Relaxed surfaces of Cr2TiO5 (Cmcm)

Miller indices refer to the conventional cell with roughly a = 3.8 Å, b = 9.6 Å, c = 9.7 Å. A slab's termination, or an adsorbate's site, needn't be the most stable one. Unless it was free, the lattice is the bulk crystal's, which may come from another functional.

A (110) slab with OH added as an adsorbate (24 Cr, 1 H, 61 O and 12 Ti atoms, net moment 0.2 μB), relaxed in r2SCAN with the first 48 atoms held:
98
Lattice="9.6557 0 0 0 10.2324 0 0 0 24.0359" pbc="T T F"
O 0.776 2.642 6.118
O 4.052 2.642 6.118
O 0.776 7.758 6.118
O 4.052 7.758 6.118
O 7.242 2.02 6.512
O 7.242 7.136 6.512
Ti 2.414 1.797 6.681
Ti 2.414 6.913 6.681
Cr 5.348 1.252 6.799
Cr 9.136 1.252 6.799
Cr 5.348 6.368 6.799
Cr 9.136 6.368 6.799
O 1.168 0.378 6.995
O 3.66 0.378 6.995
O 1.168 5.495 6.995
O 3.66 5.495 6.995
O 5.961 4.615 7.286
O 8.523 4.615 7.286
O 5.961 9.731 7.286
O 8.523 9.731 7.286
Cr 0.583 3.814 7.694
Cr 4.245 3.814 7.694
Cr 0.583 8.93 7.694
Cr 4.245 8.93 7.694
Ti 7.242 3.356 7.781
Ti 7.242 8.473 7.781
O 2.414 2.951 8.176
O 2.414 8.067 8.176
O 5.446 2.331 8.339
O 9.038 2.331 8.339
O 5.446 7.447 8.339
O 9.038 7.447 8.339
O 0.67 4.209 9.652
O 4.158 4.209 9.652
O 0.67 9.325 9.652
O 4.158 9.325 9.652
O 7.242 3.535 9.869
O 7.242 8.651 9.869
Ti 2.414 3.151 10.189
Ti 2.414 8.267 10.189
Cr 5.381 2.694 10.263
Cr 9.103 2.694 10.263
Cr 5.381 7.81 10.264
Cr 9.103 7.81 10.264
O 1.158 1.883 10.639
O 3.67 1.883 10.639
O 1.158 6.999 10.639
O 3.67 6.999 10.639
O 5.987 0.989 10.919
O 8.497 0.989 10.918
O 5.986 6.095 10.899
O 8.497 6.095 10.898
Cr 0.544 0.169 11.264
Cr 4.282 0.172 11.266
Ti 7.239 4.828 11.338
Cr 0.554 5.289 11.266
Cr 4.275 5.286 11.267
Ti 7.242 9.956 11.436
O 2.415 4.45 11.664
O 2.412 9.558 11.66
O 5.493 3.77 11.884
O 8.993 3.779 11.886
O 5.492 8.89 11.879
O 8.99 8.886 11.881
O 0.612 0.511 13.177
O 4.209 0.514 13.182
O 0.609 5.629 13.192
O 4.219 5.632 13.193
O 7.242 4.993 13.358
O 7.24 10.088 13.405
Ti 2.418 4.611 13.736
Ti 2.412 9.71 13.729
Cr 5.411 4.133 13.839
Cr 9.071 4.117 13.835
Cr 5.439 9.272 13.834
Cr 9.038 9.276 13.847
O 1.136 3.348 14.224
O 3.689 3.348 14.231
O 1.129 8.46 14.222
O 3.697 8.459 14.217
O 5.979 2.466 14.546
O 8.522 2.457 14.456
O 5.995 7.583 14.496
O 8.49 7.588 14.548
Cr 0.521 1.582 14.697
Cr 4.299 1.581 14.719
Cr 0.528 6.718 14.717
Cr 4.303 6.721 14.719
Ti 7.239 6.156 14.837
O 2.403 0.833 14.995
O 2.415 5.956 15.005
Ti 7.216 1.153 15.216
O 5.525 0.152 15.369
O 8.953 0.183 15.378
O 5.607 5.33 15.403
O 8.889 5.298 15.373
O 7.285 1.642 16.967
H 7.832 1.168 17.599

A (110) slab with OH added as an adsorbate (24 Cr, 1 H, 61 O and 12 Ti atoms, net moment 1 μB), relaxed in r2SCAN with the first 48 atoms held:
98
Lattice="9.6557 0 0 0 10.2324 0 0 0 24.0359" pbc="T T F"
O 0.776 2.642 6.118
O 4.052 2.642 6.118
O 0.776 7.758 6.118
O 4.052 7.758 6.118
O 7.242 2.02 6.512
O 7.242 7.136 6.512
Ti 2.414 1.797 6.681
Ti 2.414 6.913 6.681
Cr 5.348 1.252 6.799
Cr 9.136 1.252 6.799
Cr 5.348 6.368 6.799
Cr 9.136 6.368 6.799
O 1.168 0.378 6.995
O 3.66 0.378 6.995
O 1.168 5.495 6.995
O 3.66 5.495 6.995
O 5.961 4.615 7.286
O 8.523 4.615 7.286
O 5.961 9.731 7.286
O 8.523 9.731 7.286
Cr 0.583 3.814 7.694
Cr 4.245 3.814 7.694
Cr 0.583 8.93 7.694
Cr 4.245 8.93 7.694
Ti 7.242 3.356 7.781
Ti 7.242 8.473 7.781
O 2.414 2.951 8.176
O 2.414 8.067 8.176
O 5.446 2.331 8.339
O 9.038 2.331 8.339
O 5.446 7.447 8.339
O 9.038 7.447 8.339
O 0.67 4.209 9.652
O 4.158 4.209 9.652
O 0.67 9.325 9.652
O 4.158 9.325 9.652
O 7.242 3.535 9.869
O 7.242 8.651 9.869
Ti 2.414 3.151 10.189
Ti 2.414 8.267 10.189
Cr 5.381 2.694 10.263
Cr 9.103 2.694 10.263
Cr 5.381 7.81 10.264
Cr 9.103 7.81 10.264
O 1.158 1.883 10.639
O 3.67 1.883 10.639
O 1.158 6.999 10.639
O 3.67 6.999 10.639
O 5.988 0.978 10.892
O 8.5 0.985 10.913
O 5.985 6.097 10.898
O 8.497 6.097 10.896
Cr 0.558 0.173 11.302
Cr 4.276 0.171 11.269
Ti 7.24 4.829 11.344
Cr 0.553 5.287 11.268
Cr 4.275 5.284 11.271
Ti 7.246 9.945 11.342
O 2.415 4.446 11.663
O 2.412 9.566 11.663
O 5.499 3.767 11.882
O 8.986 3.775 11.875
O 5.496 8.884 11.876
O 8.99 8.887 11.891
O 0.615 0.546 13.247
O 4.224 0.527 13.189
O 0.61 5.638 13.191
O 4.216 5.629 13.195
O 7.244 5.011 13.356
O 7.229 10.128 13.358
Ti 2.411 4.598 13.747
Ti 2.395 9.744 13.74
Cr 9.082 4.145 13.826
Cr 5.416 4.154 13.841
Cr 5.394 9.255 13.824
Cr 9.075 9.284 13.85
O 1.131 3.335 14.2
O 3.703 3.347 14.241
O 3.682 8.459 14.219
O 1.124 8.478 14.27
O 8.539 2.434 14.466
O 6.021 2.47 14.545
O 5.989 7.581 14.517
O 8.483 7.594 14.549
Cr 4.298 1.6 14.734
Cr 0.518 6.717 14.733
Cr 4.297 6.715 14.728
Ti 7.241 6.172 14.847
Ti 7.197 1.018 14.851
Cr 0.479 1.658 14.916
O 2.451 0.829 14.993
O 2.408 5.943 15.009
O 5.593 0.191 15.421
O 8.832 0.211 15.444
O 5.606 5.326 15.414
O 8.88 5.314 15.393
O 0.734 2.097 16.618
H 0.292 1.456 17.191

A (110) slab (24 Cr, 60 O and 12 Ti atoms), relaxed in r2SCAN with the first 48 atoms held:
96
Lattice="9.6557 0 0 0 10.2324 0 0 0 24.0359" pbc="T T F"
O 0.776 2.642 6.118
O 4.052 2.642 6.118
O 0.776 7.758 6.118
O 4.052 7.758 6.118
O 7.242 2.02 6.512
O 7.242 7.136 6.512
Ti 2.414 1.797 6.681
Ti 2.414 6.913 6.681
Cr 5.348 1.252 6.799
Cr 9.136 1.252 6.799
Cr 5.348 6.368 6.799
Cr 9.136 6.368 6.799
O 1.168 0.378 6.995
O 3.66 0.378 6.995
O 1.168 5.495 6.995
O 3.66 5.495 6.995
O 5.961 4.615 7.286
O 8.523 4.615 7.286
O 5.961 9.731 7.286
O 8.523 9.731 7.286
Cr 0.583 3.814 7.694
Cr 4.245 3.814 7.694
Cr 0.583 8.93 7.694
Cr 4.245 8.93 7.694
Ti 7.242 3.356 7.781
Ti 7.242 8.473 7.781
O 2.414 2.951 8.176
O 2.414 8.067 8.176
O 5.446 2.331 8.339
O 9.038 2.331 8.339
O 5.446 7.447 8.339
O 9.038 7.447 8.339
O 0.67 4.209 9.652
O 4.158 4.209 9.652
O 0.67 9.325 9.652
O 4.158 9.325 9.652
O 7.242 3.535 9.869
O 7.242 8.651 9.869
Ti 2.414 3.151 10.189
Ti 2.414 8.267 10.189
Cr 5.381 2.694 10.263
Cr 9.103 2.694 10.263
Cr 5.381 7.81 10.264
Cr 9.103 7.81 10.264
O 1.158 1.883 10.639
O 3.67 1.883 10.639
O 1.158 6.999 10.639
O 3.67 6.999 10.639
O 5.986 0.98 10.896
O 8.498 0.981 10.898
O 5.986 6.097 10.897
O 8.498 6.097 10.897
Cr 0.553 0.169 11.272
Cr 4.275 0.17 11.272
Ti 7.242 4.828 11.347
Cr 0.553 5.286 11.272
Cr 4.276 5.285 11.272
Ti 7.242 9.945 11.347
O 2.414 4.445 11.666
O 2.414 9.562 11.666
O 5.498 3.771 11.883
O 8.986 3.771 11.883
O 5.498 8.887 11.883
O 8.987 8.887 11.884
O 0.62 0.531 13.197
O 4.212 0.532 13.196
O 0.618 5.649 13.196
O 4.212 5.647 13.196
O 7.243 5.027 13.36
O 7.243 10.144 13.36
Cr 5.412 4.164 13.842
Cr 9.074 4.164 13.841
Ti 2.415 4.621 13.753
Cr 5.413 9.281 13.841
Cr 9.074 9.28 13.843
Ti 2.415 9.738 13.754
O 1.135 3.362 14.246
O 3.696 3.362 14.248
O 1.134 8.478 14.249
O 3.696 8.478 14.245
O 5.997 2.483 14.542
O 8.489 2.483 14.539
O 5.997 7.599 14.539
O 8.489 7.6 14.544
Cr 0.521 1.609 14.736
Cr 4.308 1.609 14.737
Cr 0.521 6.726 14.737
Cr 4.309 6.726 14.735
Ti 7.243 1.065 14.855
Ti 7.243 6.181 14.854
O 2.416 0.841 15.024
O 2.415 5.958 15.023
O 5.605 0.219 15.418
O 8.881 0.22 15.419
O 5.604 5.337 15.419
O 8.881 5.336 15.418

A (110) slab (24 Cr, 60 O and 12 Ti atoms), relaxed in HSE06+D4 with the first 48 atoms held:
96
Lattice="9.6557 0 0 0 10.2324 0 0 0 24.0359" pbc="T T F"
O 0.776 2.642 6.118
O 4.052 2.642 6.118
O 0.776 7.758 6.118
O 4.052 7.758 6.118
O 7.242 2.02 6.512
O 7.242 7.136 6.512
Ti 2.414 1.797 6.681
Ti 2.414 6.913 6.681
Cr 5.348 1.252 6.799
Cr 9.136 1.252 6.799
Cr 5.348 6.368 6.799
Cr 9.136 6.368 6.799
O 1.168 0.378 6.995
O 3.66 0.378 6.995
O 1.168 5.495 6.995
O 3.66 5.495 6.995
O 5.961 4.615 7.286
O 8.523 4.615 7.286
O 5.961 9.731 7.286
O 8.523 9.731 7.286
Cr 0.583 3.814 7.694
Cr 4.245 3.814 7.694
Cr 0.583 8.93 7.694
Cr 4.245 8.93 7.694
Ti 7.242 3.356 7.781
Ti 7.242 8.473 7.781
O 2.414 2.951 8.176
O 2.414 8.067 8.176
O 5.446 2.331 8.339
O 9.038 2.331 8.339
O 5.446 7.447 8.339
O 9.038 7.447 8.339
O 0.67 4.209 9.652
O 4.158 4.209 9.652
O 0.67 9.325 9.652
O 4.158 9.325 9.652
O 7.242 3.535 9.869
O 7.242 8.651 9.869
Ti 2.414 3.151 10.189
Ti 2.414 8.267 10.189
Cr 5.381 2.694 10.263
Cr 9.103 2.694 10.263
Cr 5.381 7.81 10.264
Cr 9.103 7.81 10.264
O 1.158 1.883 10.639
O 3.67 1.883 10.639
O 1.158 6.999 10.639
O 3.67 6.999 10.639
O 5.988 0.974 10.878
O 8.495 0.974 10.878
O 5.988 6.09 10.878
O 8.495 6.09 10.878
Cr 0.549 0.167 11.251
Cr 4.278 0.167 11.251
Ti 7.242 4.845 11.313
Cr 0.549 5.284 11.251
Cr 4.278 5.284 11.251
Ti 7.242 9.961 11.313
O 2.414 4.433 11.644
O 2.414 9.549 11.643
O 5.505 3.779 11.859
O 8.979 3.779 11.859
O 5.505 8.896 11.859
O 8.979 8.896 11.859
O 0.622 0.528 13.164
O 4.206 0.528 13.164
O 0.622 5.645 13.164
O 4.206 5.645 13.164
O 7.242 5.048 13.31
O 7.242 10.164 13.31
Ti 2.414 4.621 13.718
Ti 2.414 9.737 13.718
Cr 5.413 4.17 13.795
Cr 9.071 4.17 13.795
Cr 5.413 9.287 13.795
Cr 9.071 9.287 13.795
O 1.132 3.373 14.203
O 3.696 3.373 14.203
O 1.132 8.49 14.203
O 3.696 8.49 14.203
O 5.997 2.487 14.48
O 8.486 2.487 14.48
O 5.997 7.603 14.48
O 8.486 7.603 14.48
Cr 0.513 1.621 14.679
Cr 4.315 1.621 14.679
Cr 0.513 6.737 14.678
Cr 4.315 6.737 14.678
Ti 7.242 1.084 14.786
Ti 7.242 6.2 14.786
O 2.414 0.845 14.958
O 2.414 5.961 14.958
O 5.624 0.243 15.358
O 8.859 0.243 15.358
O 5.624 5.36 15.358
O 8.859 5.36 15.358

A (110) slab with OH added as an adsorbate (24 Cr, 1 H, 61 O and 12 Ti atoms, net moment 1 μB), relaxed in HSE06+D4 with the first 48 atoms held:
98
Lattice="9.6557 0 0 0 10.2324 0 0 0 24.0359" pbc="T T F"
O 0.776 2.642 6.118
O 4.052 2.642 6.118
O 0.776 7.758 6.118
O 4.052 7.758 6.118
O 7.242 2.02 6.512
O 7.242 7.136 6.512
Ti 2.414 1.797 6.681
Ti 2.414 6.913 6.681
Cr 5.348 1.252 6.799
Cr 9.136 1.252 6.799
Cr 5.348 6.368 6.799
Cr 9.136 6.368 6.799
O 1.168 0.378 6.995
O 3.66 0.378 6.995
O 1.168 5.495 6.995
O 3.66 5.495 6.995
O 5.961 4.615 7.286
O 8.523 4.615 7.286
O 5.961 9.731 7.286
O 8.523 9.731 7.286
Cr 0.583 3.814 7.694
Cr 4.245 3.814 7.694
Cr 0.583 8.93 7.694
Cr 4.245 8.93 7.694
Ti 7.242 3.356 7.781
Ti 7.242 8.473 7.781
O 2.414 2.951 8.176
O 2.414 8.067 8.176
O 5.446 2.331 8.339
O 9.038 2.331 8.339
O 5.446 7.447 8.339
O 9.038 7.447 8.339
O 0.67 4.209 9.652
O 4.158 4.209 9.652
O 0.67 9.325 9.652
O 4.158 9.325 9.652
O 7.242 3.535 9.869
O 7.242 8.651 9.869
Ti 2.414 3.151 10.189
Ti 2.414 8.267 10.189
Cr 5.381 2.694 10.263
Cr 9.103 2.694 10.263
Cr 5.381 7.81 10.264
Cr 9.103 7.81 10.264
O 1.158 1.883 10.639
O 3.67 1.883 10.639
O 1.158 6.999 10.639
O 3.67 6.999 10.639
O 5.987 0.984 10.9
O 8.497 0.988 10.901
O 5.988 6.088 10.882
O 8.496 6.085 10.884
Cr 4.283 0.17 11.247
Cr 0.56 5.292 11.242
Cr 4.275 5.282 11.242
Cr 0.539 0.161 11.25
Ti 7.231 4.85 11.305
Ti 7.242 9.972 11.402
O 2.421 4.441 11.637
O 2.412 9.541 11.64
O 5.495 8.899 11.841
O 5.491 3.776 11.856
O 9.002 3.813 11.898
O 8.98 8.887 11.858
O 0.647 5.612 13.147
O 0.623 0.507 13.151
O 4.187 0.524 13.154
O 4.204 5.628 13.157
O 7.227 4.991 13.301
O 7.237 10.115 13.343
Ti 2.435 4.625 13.688
Ti 2.409 9.707 13.698
Cr 5.4 4.138 13.787
Cr 9.087 4.072 13.802
Cr 5.437 9.303 13.762
Cr 9.03 9.299 13.809
O 1.125 3.36 14.167
O 3.674 3.359 14.195
O 1.123 8.469 14.181
O 3.698 8.473 14.178
O 8.527 2.504 14.327
O 6.012 7.564 14.36
O 5.976 2.468 14.488
Cr 0.539 6.729 14.634
Cr 4.308 6.741 14.65
O 8.495 7.579 14.562
Cr 0.535 1.577 14.663
Cr 4.298 1.591 14.678
Ti 7.204 6.197 14.724
O 2.423 5.962 14.936
O 2.397 0.816 14.953
Ti 7.169 1.168 15.16
O 8.917 5.235 15.193
O 5.549 0.18 15.346
O 8.919 0.25 15.335
O 5.63 5.366 15.35
O 7.297 1.772 16.862
H 7.899 1.348 17.475
